Relaxed structures from a DFT study of Hf(NEt2)4 adsorbed on Si(100)-(2×1), with one Cl on each dimer atom

They can include metastable forms and reference structures, such as a clean host or a free molecule. Learned potentials proposed many of the starting structures, and made any amorphous part.

A slab (C16Cl16H72HfN4Si112), relaxed in r2SCAN+rVV10 with the first 64 atoms held:
221
Lattice="15.3747 0 0 0 15.3747 0 0 0 35" pbc="T T F"
H 1.139 0 5.004
H 2.705 0 5.004
H 4.983 0 5.004
H 6.548 0 5.004
H 8.826 0 5.004
H 10.392 0 5.004
H 12.67 0 5.004
H 14.236 0 5.004
H 1.137 3.844 5
H 2.707 3.844 5
H 4.981 3.844 5
H 6.55 3.844 5
H 8.824 3.844 5
H 10.394 3.844 5
H 12.668 3.844 5
H 14.238 3.844 5
H 1.139 7.687 5.004
H 2.705 7.687 5.004
H 4.983 7.687 5.004
H 6.548 7.687 5.004
H 8.826 7.687 5.004
H 10.392 7.687 5.004
H 12.67 7.687 5.004
H 14.236 7.687 5.004
H 1.137 11.531 5
H 2.707 11.531 5
H 4.981 11.531 5
H 6.55 11.531 5
H 8.824 11.531 5
H 10.394 11.531 5
H 12.668 11.531 5
H 14.238 11.531 5
Si 0 0 5.927
Si 3.844 0 5.927
Si 7.687 0 5.927
Si 11.531 0 5.927
Si 0 3.844 5.927
Si 3.844 3.844 5.927
Si 7.687 3.844 5.927
Si 11.531 3.844 5.927
Si 0 7.687 5.927
Si 3.844 7.687 5.927
Si 7.687 7.687 5.927
Si 11.531 7.687 5.927
Si 0 11.531 5.927
Si 3.844 11.531 5.927
Si 7.687 11.531 5.927
Si 11.531 11.531 5.927
Si 0 1.922 7.286
Si 3.844 1.922 7.286
Si 7.687 1.922 7.286
Si 11.531 1.922 7.286
Si 0 5.766 7.286
Si 3.844 5.766 7.286
Si 7.687 5.766 7.286
Si 11.531 5.766 7.286
Si 0 9.609 7.286
Si 3.844 9.609 7.286
Si 7.687 9.609 7.286
Si 11.531 9.609 7.286
Si 0 13.453 7.286
Si 3.844 13.453 7.286
Si 7.687 13.453 7.286
Si 11.531 13.453 7.286
Si 1.922 1.953 8.642
Si 5.766 1.953 8.643
Si 9.61 1.953 8.643
Si 13.453 1.953 8.643
Si 1.922 5.735 8.644
Si 5.766 5.736 8.643
Si 9.609 5.735 8.644
Si 13.453 5.736 8.643
Si 1.921 9.64 8.642
Si 5.766 9.64 8.643
Si 9.61 9.64 8.643
Si 13.452 9.64 8.643
Si 1.923 13.424 8.644
Si 5.766 13.422 8.643
Si 9.609 13.423 8.645
Si 13.453 13.422 8.642
Si 1.925 0.002 9.924
Si 5.768 0 9.922
Si 9.61 0.002 9.925
Si 13.455 0 9.921
Si 1.92 7.689 9.922
Si 5.765 7.689 9.923
Si 9.61 7.689 9.923
Si 13.451 7.689 9.923
Si 1.923 3.842 10.079
Si 5.766 3.844 10.078
Si 9.609 3.842 10.079
Si 13.454 3.845 10.076
Si 1.921 11.531 10.077
Si 5.767 11.531 10.078
Si 9.61 11.531 10.078
Si 13.452 11.531 10.078
Si 0.001 0.002 11.244
Si 3.848 0.003 11.246
Si 7.687 0.005 11.248
Si 3.842 7.689 11.244
Si 7.687 7.691 11.244
Si 11.53 7.687 11.248
Si 15.373 7.69 11.244
Si 11.535 15.373 11.245
Si 0 3.844 11.473
Si 3.846 3.841 11.476
Si 7.686 3.841 11.476
Si 11.533 3.846 11.474
Si -0.001 11.532 11.474
Si 3.844 11.53 11.472
Si 7.689 11.53 11.475
Si 11.531 11.532 11.478
Si 0.003 1.831 12.726
Si 3.856 1.829 12.733
Si 7.682 1.83 12.736
Si 11.54 1.83 12.721
Si 3.84 5.859 12.722
Si 7.689 5.86 12.719
Si 11.529 5.858 12.73
Si 15.372 5.86 12.722
Si -0.002 9.518 12.727
Si 3.844 9.518 12.727
Si 7.687 9.517 12.729
Si 11.53 9.516 12.729
Si -0.001 13.547 12.723
Si 3.843 13.544 12.72
Si 7.691 13.546 12.722
Si 11.532 13.546 12.73
Si 1.929 1.209 13.931
Si 9.617 1.216 13.927
Si 13.459 1.211 13.944
Si 1.917 6.482 13.932
Si 5.765 6.476 13.925
Si 9.606 6.477 13.942
Si 13.453 6.477 13.941
Si 1.921 8.9 13.939
Si 5.764 8.894 13.942
Si 9.609 8.896 13.942
Si 13.453 8.897 13.942
Si 1.921 14.168 13.931
Si 5.766 14.156 13.929
Si 9.609 14.172 13.941
Si 13.455 14.167 13.942
Si 5.769 1.2 13.966
Cl 5.777 1.839 15.927
Cl 1.954 1.893 15.871
Cl 9.637 1.938 15.855
Cl 13.474 1.913 15.88
Cl 1.905 5.784 15.87
Cl 5.768 5.752 15.852
Cl 9.588 5.768 15.876
Cl 13.454 5.771 15.875
Cl 1.927 9.598 15.876
Cl 5.759 9.576 15.885
Cl 9.607 9.603 15.877
Cl 13.455 9.598 15.878
Cl 5.76 13.418 15.851
Cl 1.909 13.484 15.873
Cl 9.599 13.489 15.884
Cl 13.456 13.464 15.877
H 3.315 4.074 17.602
H 7.19 3.914 17.683
H 3.766 13.021 17.972
H 8.168 1.304 18.113
H 1.164 3.62 18.245
H 4.965 4.11 18.171
H 4.059 6.395 18.152
H 6.417 14.919 18.235
H 4.137 0.043 18.305
H 8.806 3.503 18.255
C 7.862 3.969 18.542
C 3.931 4.259 18.495
H 8.011 14.285 18.645
H 1.38 1.919 18.685
H 8.064 5.02 18.759
H 2.519 15.004 18.82
C 3.748 5.708 18.941
C 3.925 13.386 18.987
C 7.223 14.966 18.97
C 7.748 1.007 19.084
C 1.206 2.921 19.083
C 3.581 14.871 19.082
H 2.705 5.933 19.174
H 4.966 13.208 19.26
N 6.725 1.937 19.504
N 3.656 3.279 19.53
H 0.229 2.932 19.572
H 3.296 12.792 19.652
H 8.593 1.035 19.797
C 7.252 3.275 19.759
H 4.345 5.911 19.834
H 6.83 14.613 19.925
C 2.304 3.294 20.073
H 6.435 3.91 20.145
N 3.892 0.097 20.375
Hf 4.872 1.892 20.389
H 2.074 4.271 20.524
H 8.007 3.245 20.565
H 1.381 14.177 20.628
H 2.27 2.58 20.909
H 1.333 0.411 21.352
C 1.743 14.779 21.464
C 3.269 14.818 21.518
H 3.646 13.791 21.637
H 7.392 1.088 21.975
H 3.845 4.152 22.14
H 6.089 15.287 22.219
N 4.992 2.429 22.363
H 1.34 14.345 22.381
H 3.576 15.362 22.416
C 6.704 0.672 22.714
C 4.258 3.543 22.948
C 5.84 1.758 23.336
H 2.416 2.478 23.358
H 7.293 0.167 23.48
H 4.955 4.195 23.5
H 6.488 2.495 23.837
C 3.123 3.126 23.883
H 5.231 1.302 24.132
H 2.58 4.002 24.244
H 3.492 2.584 24.754

A slab (C16Cl16H72HfN4Si112), relaxed in r2SCAN+rVV10 with the first 64 atoms held:
221
Lattice="15.3747 0 0 0 15.3747 0 0 0 35" pbc="T T F"
H 1.139 0 5.004
H 2.705 0 5.004
H 4.983 0 5.004
H 6.548 0 5.004
H 8.826 0 5.004
H 10.392 0 5.004
H 12.67 0 5.004
H 14.236 0 5.004
H 1.137 3.844 5
H 2.707 3.844 5
H 4.981 3.844 5
H 6.55 3.844 5
H 8.824 3.844 5
H 10.394 3.844 5
H 12.668 3.844 5
H 14.238 3.844 5
H 1.139 7.687 5.004
H 2.705 7.687 5.004
H 4.983 7.687 5.004
H 6.548 7.687 5.004
H 8.826 7.687 5.004
H 10.392 7.687 5.004
H 12.67 7.687 5.004
H 14.236 7.687 5.004
H 1.137 11.531 5
H 2.707 11.531 5
H 4.981 11.531 5
H 6.55 11.531 5
H 8.824 11.531 5
H 10.394 11.531 5
H 12.668 11.531 5
H 14.238 11.531 5
Si 0 0 5.927
Si 3.844 0 5.927
Si 7.687 0 5.927
Si 11.531 0 5.927
Si 0 3.844 5.927
Si 3.844 3.844 5.927
Si 7.687 3.844 5.927
Si 11.531 3.844 5.927
Si 0 7.687 5.927
Si 3.844 7.687 5.927
Si 7.687 7.687 5.927
Si 11.531 7.687 5.927
Si 0 11.531 5.927
Si 3.844 11.531 5.927
Si 7.687 11.531 5.927
Si 11.531 11.531 5.927
Si 0 1.922 7.286
Si 3.844 1.922 7.286
Si 7.687 1.922 7.286
Si 11.531 1.922 7.286
Si 0 5.766 7.286
Si 3.844 5.766 7.286
Si 7.687 5.766 7.286
Si 11.531 5.766 7.286
Si 0 9.609 7.286
Si 3.844 9.609 7.286
Si 7.687 9.609 7.286
Si 11.531 9.609 7.286
Si 0 13.453 7.286
Si 3.844 13.453 7.286
Si 7.687 13.453 7.286
Si 11.531 13.453 7.286
Si 1.922 1.953 8.643
Si 5.766 1.953 8.644
Si 9.609 1.953 8.643
Si 13.453 1.954 8.643
Si 1.922 5.735 8.644
Si 5.765 5.736 8.643
Si 9.609 5.735 8.644
Si 13.453 5.736 8.643
Si 1.921 9.639 8.642
Si 5.766 9.64 8.643
Si 9.61 9.64 8.643
Si 13.453 9.639 8.645
Si 1.922 13.422 8.643
Si 5.766 13.422 8.643
Si 9.609 13.423 8.643
Si 13.453 13.421 8.642
Si 1.921 0.001 9.922
Si 5.765 -0.001 9.922
Si 9.608 0.001 9.923
Si 13.453 -0.001 9.919
Si 1.922 7.688 9.924
Si 5.766 7.688 9.924
Si 9.611 7.688 9.923
Si 13.454 7.687 9.926
Si 1.922 3.844 10.079
Si 5.765 3.845 10.077
Si 9.609 3.844 10.078
Si 13.454 3.846 10.078
Si 1.921 11.53 10.076
Si 5.766 11.531 10.079
Si 9.61 11.531 10.078
Si 13.452 11.53 10.079
Si 3.843 0.001 11.243
Si 7.686 0.001 11.246
Si 11.532 -0.001 11.242
Si 15.372 0 11.242
Si 0.002 7.686 11.249
Si 3.844 7.688 11.245
Si 7.689 7.69 11.245
Si 11.531 7.687 11.249
Si 0 3.845 11.476
Si 3.844 3.843 11.476
Si 7.686 3.845 11.475
Si 11.532 3.847 11.474
Si -0.001 11.529 11.475
Si 3.842 11.528 11.472
Si 7.69 11.532 11.475
Si 11.53 11.533 11.478
Si 3.846 1.828 12.727
Si 7.68 1.831 12.727
Si 11.535 1.83 12.717
Si 15.373 1.829 12.724
Si 0.002 5.858 12.731
Si 3.844 5.859 12.725
Si 7.69 5.86 12.724
Si 11.53 5.858 12.732
Si 0.001 9.516 12.73
Si 3.844 9.516 12.728
Si 7.688 9.518 12.727
Si 11.531 9.517 12.729
Si 3.84 13.542 12.718
Si 7.691 13.546 12.727
Si 11.529 13.549 12.729
Si 15.371 13.545 12.722
Si 1.921 1.207 13.932
Si 5.763 1.198 13.946
Si 9.61 1.223 13.925
Si 13.452 1.21 13.939
Si 1.926 6.476 13.944
Si 5.768 6.48 13.933
Si 9.607 6.481 13.945
Si 13.454 6.478 13.943
Si 1.923 8.896 13.944
Si 5.766 8.899 13.941
Si 9.609 8.9 13.942
Si 13.453 8.897 13.942
Si 1.919 14.165 13.93
Si 5.762 14.158 13.927
Si 9.609 14.177 13.945
Si 13.453 14.166 13.94
Cl 9.616 1.984 15.838
Cl 5.746 1.829 15.905
Cl 1.927 1.901 15.868
Cl 13.45 1.912 15.875
Cl 1.945 5.765 15.878
Cl 5.774 5.762 15.863
Cl 9.596 5.787 15.884
Cl 13.457 5.775 15.879
Cl 1.927 9.602 15.879
Cl 5.767 9.597 15.879
Cl 9.606 9.61 15.875
Cl 13.453 9.601 15.877
Cl 1.914 13.468 15.867
Cl 5.763 13.459 15.864
Cl 9.62 13.485 15.886
Cl 13.455 13.466 15.876
H 4.126 3.686 17.311
H 7.896 15.154 17.699
H 6.757 3.744 17.879
H 7.805 1.466 18.125
H 1.882 3.819 18.296
H 3.483 12.849 18.263
H 4.42 15.064 18.331
H 2.674 15.267 18.349
H 10.118 0.673 18.387
C 4.037 3.802 18.403
C 7.966 0.472 18.552
H 4.094 4.883 18.592
H 6.099 13.104 18.599
H 7.865 13.086 18.596
H 2.569 2.237 18.706
C 2.673 3.313 18.854
C 6.426 3.753 18.932
H 5.96 5.884 18.873
C 3.526 14.907 18.952
C 9.374 0.403 19.138
N 5.121 3.116 19.08
C 6.982 13.094 19.238
C 3.357 13.406 19.194
N 6.91 0.221 19.516
H 7.17 3.138 19.472
C 6.528 5.176 19.476
H 7.569 5.507 19.472
H 9.616 14.773 19.489
H 2.366 13.172 19.587
H 6.979 12.166 19.813
H 2.522 3.515 19.916
H 4.099 13.046 19.91
H 9.47 1.087 19.986
N 3.653 0.334 20.168
Hf 5.388 1.419 20.185
C 6.982 14.298 20.177
H 1.583 0.518 20.371
H 6.154 5.223 20.5
H 7.867 14.234 20.829
H 6.117 14.212 20.852
C 2.463 0.271 20.991
H 2.292 14.622 21.356
H 2.639 2.244 21.864
H 4.704 3.735 21.928
N 5.862 2.026 22.077
C 2.517 1.206 22.183
H 7.201 0.462 22.341
H 7.11 4.422 22.465
C 5.31 3.229 22.688
H 3.357 0.96 22.834
H 1.595 1.138 22.763
C 6.78 1.281 22.93
H 7.638 1.906 23.215
C 6.354 4.207 23.223
H 4.613 2.977 23.502
H 5.877 5.145 23.512
H 5.324 0.027 23.934
H 6.864 3.815 24.105
C 6.142 0.704 24.191
H 6.879 0.144 24.77
H 5.74 1.487 24.837

A slab (C16Cl16H72HfN4Si112), relaxed in r2SCAN+rVV10 with the first 64 atoms held:
221
Lattice="15.3747 0 0 0 15.3747 0 0 0 35" pbc="T T F"
H 1.139 0 5.004
H 2.705 0 5.004
H 4.983 0 5.004
H 6.548 0 5.004
H 8.826 0 5.004
H 10.392 0 5.004
H 12.67 0 5.004
H 14.236 0 5.004
H 1.137 3.844 5
H 2.707 3.844 5
H 4.981 3.844 5
H 6.55 3.844 5
H 8.824 3.844 5
H 10.394 3.844 5
H 12.668 3.844 5
H 14.238 3.844 5
H 1.139 7.687 5.004
H 2.705 7.687 5.004
H 4.983 7.687 5.004
H 6.548 7.687 5.004
H 8.826 7.687 5.004
H 10.392 7.687 5.004
H 12.67 7.687 5.004
H 14.236 7.687 5.004
H 1.137 11.531 5
H 2.707 11.531 5
H 4.981 11.531 5
H 6.55 11.531 5
H 8.824 11.531 5
H 10.394 11.531 5
H 12.668 11.531 5
H 14.238 11.531 5
Si 0 0 5.927
Si 3.844 0 5.927
Si 7.687 0 5.927
Si 11.531 0 5.927
Si 0 3.844 5.927
Si 3.844 3.844 5.927
Si 7.687 3.844 5.927
Si 11.531 3.844 5.927
Si 0 7.687 5.927
Si 3.844 7.687 5.927
Si 7.687 7.687 5.927
Si 11.531 7.687 5.927
Si 0 11.531 5.927
Si 3.844 11.531 5.927
Si 7.687 11.531 5.927
Si 11.531 11.531 5.927
Si 0 1.922 7.286
Si 3.844 1.922 7.286
Si 7.687 1.922 7.286
Si 11.531 1.922 7.286
Si 0 5.766 7.286
Si 3.844 5.766 7.286
Si 7.687 5.766 7.286
Si 11.531 5.766 7.286
Si 0 9.609 7.286
Si 3.844 9.609 7.286
Si 7.687 9.609 7.286
Si 11.531 9.609 7.286
Si 0 13.453 7.286
Si 3.844 13.453 7.286
Si 7.687 13.453 7.286
Si 11.531 13.453 7.286
Si 1.921 1.952 8.642
Si 5.766 1.953 8.643
Si 9.609 1.953 8.643
Si 13.453 1.952 8.644
Si 1.922 5.735 8.643
Si 5.766 5.735 8.644
Si 9.609 5.735 8.644
Si 13.453 5.735 8.643
Si 1.921 9.64 8.642
Si 5.766 9.64 8.643
Si 9.61 9.64 8.643
Si 13.453 9.64 8.643
Si 1.921 13.421 8.642
Si 5.766 13.422 8.643
Si 9.609 13.423 8.644
Si 13.453 13.422 8.643
Si 1.92 -0.001 9.921
Si 5.766 0 9.923
Si 9.609 0.001 9.924
Si 13.451 -0.001 9.924
Si 1.921 7.688 9.922
Si 5.766 7.688 9.924
Si 9.61 7.688 9.923
Si 13.453 7.688 9.923
Si 1.921 3.844 10.076
Si 5.766 3.844 10.078
Si 9.609 3.843 10.079
Si 13.452 3.844 10.079
Si 1.921 11.53 10.077
Si 5.765 11.531 10.077
Si 9.61 11.531 10.078
Si 13.453 11.532 10.078
Si 7.688 0.003 11.246
Si 11.53 0 11.249
Si 0.001 7.688 11.246
Si 3.843 7.689 11.244
Si 7.689 7.688 11.246
Si 11.532 7.688 11.246
Si -0.001 15.373 11.245
Si 3.842 15.373 11.241
Si -0.001 3.845 11.474
Si 3.843 3.843 11.472
Si 7.688 3.842 11.477
Si 11.53 3.844 11.477
Si 0 11.531 11.476
Si 3.842 11.53 11.473
Si 7.687 11.53 11.473
Si 11.532 11.532 11.476
Si 3.842 1.827 12.719
Si 7.684 1.829 12.733
Si 11.529 1.83 12.731
Si 15.372 1.829 12.723
Si 0.001 5.859 12.727
Si 3.841 5.858 12.721
Si 7.689 5.858 12.727
Si 11.532 5.859 12.727
Si 0 9.517 12.727
Si 3.844 9.517 12.727
Si 7.686 9.518 12.727
Si 11.532 9.517 12.726
Si 0 13.546 12.729
Si 3.841 13.545 12.722
Si 7.688 13.545 12.721
Si 11.53 13.545 12.73
Si 1.92 1.211 13.931
Si 5.757 1.203 13.938
Si 9.607 1.207 13.944
Si 13.453 1.211 13.942
Si 1.923 6.48 13.939
Si 5.763 6.477 13.929
Si 9.611 6.484 13.939
Si 13.454 6.477 13.942
Si 1.922 8.898 13.94
Si 5.764 8.895 13.94
Si 9.609 8.902 13.938
Si 13.453 8.897 13.941
Si 1.923 14.167 13.939
Si 5.765 14.159 13.93
Si 9.606 14.164 13.941
Si 13.453 14.166 13.942
Cl 1.916 1.927 15.862
Cl 5.729 1.891 15.876
Cl 9.605 1.894 15.885
Cl 13.458 1.915 15.876
Cl 1.927 5.78 15.876
Cl 5.753 5.769 15.86
Cl 9.627 5.797 15.882
Cl 13.462 5.772 15.876
Cl 1.925 9.597 15.877
Cl 5.762 9.577 15.883
Cl 9.608 9.605 15.873
Cl 13.454 9.6 15.876
Cl 5.778 13.439 15.859
Cl 1.935 13.476 15.878
Cl 9.598 13.468 15.88
Cl 13.454 13.465 15.877
H 7.892 4.053 17.298
H 3.856 0.578 17.829
H 3.681 4.31 17.764
H 7.423 2.557 18.105
H 1.274 3.724 18.118
C 7.42 3.646 18.192
H 6.377 3.979 18.195
H 3.48 2.674 18.346
H 4.273 14.303 18.285
H 6.607 15.113 18.34
H 4.029 6.447 18.459
C 3.378 3.721 18.646
C 3.75 15.201 18.615
H 2.691 14.953 18.715
H 5.718 6.175 18.909
C 1.912 4.01 18.958
H 1.74 5.071 19.15
C 4.72 6.382 19.303
H 8.387 1.163 19.435
H 9.187 3.747 19.413
C 6.642 15.243 19.434
C 8.14 4.096 19.452
H 8.191 5.196 19.46
H 8.753 14.809 19.491
C 8.066 0.205 19.845
H 1.592 3.45 19.84
N 4.278 3.945 19.761
H 4.74 7.36 19.788
C 4.314 0.331 19.94
N 5.674 0.855 19.872
H 6.374 14.261 19.86
H 3.648 1.124 20.326
C 4.297 5.302 20.295
Hf 5.636 2.732 20.679
N 7.506 3.575 20.651
H 3.32 5.569 20.728
H 4.255 14.889 20.681
H 8.153 0.269 20.933
H 5 5.321 21.143
H 8.925 5.838 21.543
H 9.328 3.358 21.669
C 8.318 3.765 21.843
C 8.436 5.219 22.296
H 7.444 5.636 22.486
N 5.114 2.564 22.64
H 7.883 3.181 22.66
H 3.608 3.982 22.657
H 6.545 1.065 22.753
H 9.021 5.29 23.216
H 4.302 15.367 23.162
C 5.8 1.534 23.41
C 4.107 3.318 23.368
H 3.32 2.653 23.753
C 4.892 0.44 23.964
H 6.377 1.978 24.236
H 5.448 4.821 24.162
H 5.486 15.03 24.437
C 4.665 4.149 24.521
H 4.203 0.828 24.716
H 3.876 4.75 24.977
H 5.094 3.52 25.303

A slab (C16Cl16H72HfN4Si112), relaxed in r2SCAN+rVV10 with the first 64 atoms held:
221
Lattice="15.3747 0 0 0 15.3747 0 0 0 35" pbc="T T F"
H 1.139 0 5.004
H 2.705 0 5.004
H 4.983 0 5.004
H 6.548 0 5.004
H 8.826 0 5.004
H 10.392 0 5.004
H 12.67 0 5.004
H 14.236 0 5.004
H 1.137 3.844 5
H 2.707 3.844 5
H 4.981 3.844 5
H 6.55 3.844 5
H 8.824 3.844 5
H 10.394 3.844 5
H 12.668 3.844 5
H 14.238 3.844 5
H 1.139 7.687 5.004
H 2.705 7.687 5.004
H 4.983 7.687 5.004
H 6.548 7.687 5.004
H 8.826 7.687 5.004
H 10.392 7.687 5.004
H 12.67 7.687 5.004
H 14.236 7.687 5.004
H 1.137 11.531 5
H 2.707 11.531 5
H 4.981 11.531 5
H 6.55 11.531 5
H 8.824 11.531 5
H 10.394 11.531 5
H 12.668 11.531 5
H 14.238 11.531 5
Si 0 0 5.927
Si 3.844 0 5.927
Si 7.687 0 5.927
Si 11.531 0 5.927
Si 0 3.844 5.927
Si 3.844 3.844 5.927
Si 7.687 3.844 5.927
Si 11.531 3.844 5.927
Si 0 7.687 5.927
Si 3.844 7.687 5.927
Si 7.687 7.687 5.927
Si 11.531 7.687 5.927
Si 0 11.531 5.927
Si 3.844 11.531 5.927
Si 7.687 11.531 5.927
Si 11.531 11.531 5.927
Si 0 1.922 7.286
Si 3.844 1.922 7.286
Si 7.687 1.922 7.286
Si 11.531 1.922 7.286
Si 0 5.766 7.286
Si 3.844 5.766 7.286
Si 7.687 5.766 7.286
Si 11.531 5.766 7.286
Si 0 9.609 7.286
Si 3.844 9.609 7.286
Si 7.687 9.609 7.286
Si 11.531 9.609 7.286
Si 0 13.453 7.286
Si 3.844 13.453 7.286
Si 7.687 13.453 7.286
Si 11.531 13.453 7.286
Si 1.921 1.953 8.642
Si 5.766 1.952 8.643
Si 9.609 1.952 8.643
Si 13.453 1.953 8.642
Si 1.922 5.736 8.643
Si 5.766 5.736 8.643
Si 9.609 5.736 8.643
Si 13.453 5.736 8.643
Si 1.922 9.64 8.644
Si 5.766 9.64 8.644
Si 9.609 9.64 8.644
Si 13.453 9.639 8.644
Si 1.921 13.421 8.643
Si 5.766 13.421 8.644
Si 9.609 13.422 8.644
Si 13.453 13.421 8.642
Si 1.92 0 9.921
Si 5.766 -0.001 9.923
Si 9.608 0 9.924
Si 13.454 -0.001 9.92
Si 1.921 7.688 9.924
Si 5.766 7.688 9.924
Si 9.61 7.688 9.924
Si 13.453 7.688 9.925
Si 1.921 3.844 10.076
Si 5.766 3.844 10.077
Si 9.609 3.844 10.077
Si 13.453 3.845 10.077
Si 1.922 11.531 10.08
Si 5.766 11.531 10.08
Si 9.608 11.532 10.08
Si 13.453 11.53 10.079
Si -0.001 -0.002 11.245
Si 3.842 -0.001 11.241
Si 7.686 -0.001 11.248
Si 11.533 0 11.24
Si 0 7.687 11.247
Si 3.844 7.689 11.245
Si 7.688 7.688 11.247
Si 11.531 7.688 11.248
Si -0.001 3.845 11.474
Si 3.843 3.845 11.471
Si 7.687 3.843 11.474
Si 11.531 3.844 11.473
Si 0 11.53 11.477
Si 3.844 11.532 11.478
Si 7.686 11.533 11.48
Si 11.531 11.53 11.476
Si 3.842 1.829 12.718
Si 7.685 1.829 12.727
Si 11.532 1.828 12.721
Si 15.371 1.83 12.723
Si 0 5.857 12.729
Si 3.842 5.858 12.723
Si 7.688 5.857 12.726
Si 11.532 5.857 12.727
Si 0 9.515 12.729
Si 3.843 9.517 12.729
Si 7.688 9.516 12.73
Si 11.531 9.516 12.73
Si 0 13.545 12.729
Si 3.843 13.549 12.726
Si 7.684 13.548 12.733
Si 11.533 13.548 12.722
Si 1.92 1.212 13.93
Si 5.76 1.22 13.941
Si 9.611 1.213 13.936
Si 13.451 1.211 13.94
Si 1.923 6.474 13.941
Si 5.764 6.476 13.934
Si 9.61 6.475 13.94
Si 13.453 6.476 13.942
Si 1.922 8.895 13.943
Si 5.766 8.895 13.942
Si 9.609 8.894 13.943
Si 13.453 8.896 13.943
Si 1.922 14.169 13.941
Si 5.761 14.171 13.946
Si 9.613 14.166 13.938
Si 13.452 14.167 13.941
Cl 1.919 1.916 15.864
Cl 9.629 1.945 15.86
Cl 13.447 1.915 15.875
Cl 5.74 1.965 15.86
Cl 1.937 5.76 15.872
Cl 5.761 5.771 15.869
Cl 9.605 5.773 15.877
Cl 13.452 5.771 15.877
Cl 1.923 9.599 15.878
Cl 5.768 9.585 15.882
Cl 9.606 9.586 15.883
Cl 13.453 9.598 15.878
Cl 5.74 13.448 15.874
Cl 9.639 13.433 15.864
Cl 1.928 13.485 15.883
Cl 13.454 13.464 15.876
H 7.914 15.104 17.388
H 4.367 3.811 17.753
H 8.094 4.032 17.797
H 6.39 0.23 18.121
H 2.703 3.438 18.199
H 7.517 6.43 18.204
C 7.474 0.222 18.256
H 3.486 1.095 18.273
H 7.82 1.259 18.255
H 6.455 4.227 18.37
H 10.221 3.668 18.502
C 3.612 3.943 18.531
H 3.388 5.008 18.62
C 7.501 4.317 18.681
H 9.949 1.968 18.909
C 7.793 5.774 19.031
H 8.852 5.936 19.237
C 10.151 2.956 19.327
C 3.613 1.053 19.367
H 3.167 14.32 19.41
H 4.898 14.675 19.352
H 7.501 13.844 19.503
C 7.86 14.888 19.542
H 8.958 14.826 19.601
H 2.631 1.322 19.792
N 4.602 2.014 19.812
H 11.126 2.926 19.82
N 7.711 3.389 19.777
C 3.943 15 19.768
C 4.089 3.377 19.867
H 7.226 6.073 19.916
C 9.064 3.355 20.322
H 4.88 4.039 20.264
H 3.26 3.447 20.592
N 7.294 0.17 20.708
Hf 6.461 2.043 20.664
H 9.328 4.321 20.779
H 4.011 14.904 20.854
H 9.075 2.632 21.153
H 7.031 13.741 21.748
H 9.513 14.136 21.722
C 7.431 14.754 21.922
C 8.864 14.642 22.439
H 9.275 0.262 22.626
N 6.236 2.597 22.61
H 7.681 4.077 22.645
H 4.712 1.191 22.703
H 6.814 15.202 22.706
H 3.665 3.457 23.059
C 6.984 3.605 23.344
C 5.176 1.937 23.362
H 8.895 14.076 23.372
H 6.321 4.412 23.69
C 4.083 2.869 23.878
H 5.59 1.364 24.206
H 8.431 2.251 24.214
H 3.278 2.293 24.338
C 7.765 3.056 24.534
H 4.465 3.561 24.631
H 8.368 3.843 24.992
H 7.103 2.658 25.305

The free adsorbate (C16H40HfN4), relaxed in r2SCAN+rVV10:
61
C16H40HfN4
Hf -0.116 0.042 -0.158
C 1.443 -3.587 -1.451
C 1.493 -2.462 -0.421
N 1.348 -1.121 -0.973
C 2.332 -0.752 -1.976
C 3.766 -0.707 -1.453
H 0.546 -3.509 -2.069
H 2.312 -3.564 -2.11
H 1.434 -4.557 -0.952
H 0.677 -2.616 0.301
H 2.422 -2.557 0.164
H 2.285 -1.431 -2.84
H 2.061 0.235 -2.362
H 3.838 -0.034 -0.595
H 4.112 -1.692 -1.137
H 4.447 -0.352 -2.23
C 0.787 3.935 -0.678
C 0.94 2.505 -1.191
N -0.301 1.74 -1.269
C -1.276 2.335 -2.161
C -2.41 1.388 -2.505
H 1.766 4.4 -0.549
H 0.27 3.952 0.282
H 0.22 4.546 -1.381
H 1.429 2.535 -2.179
H 1.641 1.97 -0.527
H -0.771 2.645 -3.091
H -1.698 3.254 -1.728
H -2.942 1.068 -1.606
H -2.031 0.492 -3.001
H -3.123 1.874 -3.173
C -2.218 -3.403 -0.886
C -2.054 -1.938 -1.284
N -1.872 -1.016 -0.168
C -3.044 -0.952 0.685
C -2.994 0.212 1.658
H -1.376 -3.736 -0.275
H -3.133 -3.563 -0.315
H -2.267 -4.037 -1.774
H -2.934 -1.632 -1.876
H -1.19 -1.849 -1.955
H -3.18 -1.883 1.255
H -3.941 -0.856 0.049
H -2.885 1.161 1.124
H -3.912 0.26 2.247
H -2.151 0.111 2.342
C 0.653 -0.786 3.846
C 1.302 -0.287 2.557
N 0.441 0.56 1.744
C 0.042 1.808 2.377
C 1.203 2.712 2.786
H 0.417 0.035 4.525
H 1.325 -1.466 4.374
H -0.274 -1.32 3.625
H 2.243 0.226 2.804
H 1.595 -1.152 1.954
H -0.588 1.623 3.261
H -0.599 2.348 1.672
H 0.829 3.677 3.134
H 1.873 2.888 1.941
H 1.789 2.277 3.596
